Relaxed structures: K0.5Ag0.5TaO3/Ca0.5Pb0.5TiO3 on SrTiO3(001)

Each layer is strained to the substrate's lattice, and an alloy is one ordered cell. In a superlattice, the layers' middles were held while the interfaces relaxed.

Bulk K0.5Ag0.5TaO3, strained in its (001) plane, started from a⁻a⁻c⁻ tilts (K0.5Ag0.5TaO3), relaxed in r2SCAN:
{"group": "P2/c", "cell": {"a": 5.524, "b": 5.524, "c": 8.007, "beta": 90.01}, "sites": [["Ag", "2e", 0, 0.0001, 0.75], ["K", "2f", 0.5, 0.5, 0.25], ["O", "2e", 0, 0.4994, 0.75], ["O", "2f", 0.5, 0.0004, 0.75], ["O", "4g", 0.2254, 0.2254, 0.4997], ["O", "4g", 0.2746, 0.2746, 0.0002], ["Ta", "2c", 0, 0.5, 0], ["Ta", "2d", 0.5, 0, 0]]}

Bulk Ca0.5Pb0.5TiO3, strained in its (001) plane, started from a⁻a⁻c⁻ tilts (Ca0.5Pb0.5TiO3), relaxed in r2SCAN:
{"group": "P2/c", "cell": {"a": 5.524, "b": 5.524, "c": 7.706, "beta": 90.0}, "sites": [["Ca", "2f", 0.5, 0.4958, 0.25], ["O", "2e", 0, 0.4487, 0.75], ["O", "2f", 0.5, 0.0683, 0.75], ["O", "4g", 0.256, 0.2556, 0.4673], ["O", "4g", 0.2561, 0.2558, 0.0327], ["Pb", "2e", 0, 0.011, 0.25], ["Ti", "2c", 0, 0.5, 0], ["Ti", "2d", 0.5, 0, 0]]}

A superlattice of the two layers (6 Ag, 5 Ca, 7 K, 72 O, 6 Pb, 13 Ta and 11 Ti atoms), relaxed in r2SCAN:
120
Lattice="5.524 0 0 0 5.524 0 0 0 47.1801" pbc="T T T"
O 3.937 1.245 0.246
O 4.19 4.109 0.192
O 0.296 0.071 1.936
Pb 5.513 2.581 1.939
O 2.506 2.869 1.934
Ca 2.775 5.317 1.97
O 3.937 1.238 3.612
O 4.215 4.08 3.7
Ti 2.781 2.668 3.864
Ti 0.027 5.435 3.854
O 1.243 1.536 4.028
O 1.526 4.351 4.106
Ca 2.787 0.067 5.803
O 5.183 0.098 5.793
O 3.002 2.631 5.793
Pb 0.047 2.763 5.803
O 1.525 4.287 7.434
O 1.298 1.464 7.555
Ti 0 0 7.717
Ti 2.762 2.762 7.717
O 4.226 4.06 7.879
O 3.999 1.237 8
Pb 5.478 2.699 9.646
O 2.504 2.915 9.646
Ca 2.765 5.403 9.646
O 0.345 5.46 9.646
O 3.999 1.237 11.292
O 4.226 4.06 11.414
Ti 0 0 11.576
Ti 2.762 2.762 11.576
O 1.298 1.464 11.737
O 1.525 4.287 11.859
Ca 2.759 0.121 13.505
O 5.179 0.064 13.505
O 3.02 2.609 13.505
Pb 0.046 2.825 13.505
O 1.523 4.233 15.176
O 1.321 1.404 15.254
Ti 5.485 0.11 15.419
Ti 2.763 2.861 15.41
O 4.226 4.035 15.564
O 4.013 1.206 15.666
O 2.562 2.721 17.345
O 0.295 5.429 17.35
Ca 2.714 0.178 17.392
Pb 5.507 2.899 17.36
O 4.163 1.376 19.138
O 4.062 4.175 19.089
Ti 0.019 0.106 19.258
Ti 2.753 2.856 19.256
O 1.413 1.304 19.351
O 1.288 4.026 19.38
Pb 0.007 2.865 21.098
K 2.761 0.029 21.182
O 2.892 2.801 21.278
O 5.424 5.409 21.277
O 1.293 1.463 23.121
O 1.494 4.227 23.209
Ta 0.005 0.018 23.253
O 4.03 1.239 23.264
Ta 2.777 2.765 23.25
O 4.299 3.981 23.416
O 0.094 0.114 25.248
O 2.618 2.68 25.248
K 2.782 5.495 25.238
Ag 0.029 2.746 25.269
O 4.265 4.016 27.062
O 4.017 1.249 27.225
Ta 2.766 2.757 27.231
O 1.508 4.264 27.24
Ta 0.004 5.518 27.234
O 1.258 1.499 27.41
K 2.743 0.019 29.221
O 2.91 2.848 29.221
Ag 5.511 2.774 29.224
O 5.432 5.377 29.222
O 1.26 1.502 31.029
Ta 0 0 31.206
O 4.018 1.256 31.206
Ta 2.762 2.762 31.206
O 1.506 4.268 31.206
O 4.264 4.022 31.382
O 0.089 0.143 33.203
Ag 0.015 2.747 33.203
O 2.619 2.673 33.203
K 2.783 5.503 33.203
O 4.264 4.022 35.023
Ta 0 0 35.199
O 4.018 1.256 35.199
Ta 2.762 2.762 35.199
O 1.506 4.268 35.199
O 1.26 1.502 35.376
K 2.741 0.021 37.196
Ag 5.509 2.777 37.196
O 2.905 2.851 37.196
O 5.435 5.381 37.196
O 1.26 1.503 39.009
O 4.016 1.255 39.197
Ta 2.762 2.759 39.165
O 1.509 4.265 39.185
Ta 0.002 5.52 39.213
O 4.263 4.017 39.37
O 0.105 0.134 41.185
Ag 0.008 2.733 41.185
O 2.604 2.674 41.181
K 2.784 5.493 41.186
O 4.274 4.012 42.99
Ta 2.765 2.751 43.129
O 4.023 1.249 43.153
O 1.515 4.257 43.22
Ta 0.001 5.517 43.225
O 1.275 1.494 43.362
K 2.751 0.016 45.198
O 2.982 2.812 45.167
Ag 5.504 2.768 45.193
O 5.4 5.414 45.178
O 1.167 1.578 46.975
Ta 2.741 2.713 47.092
O 1.49 4.324 47.136
Ti 0.017 5.43 47.125
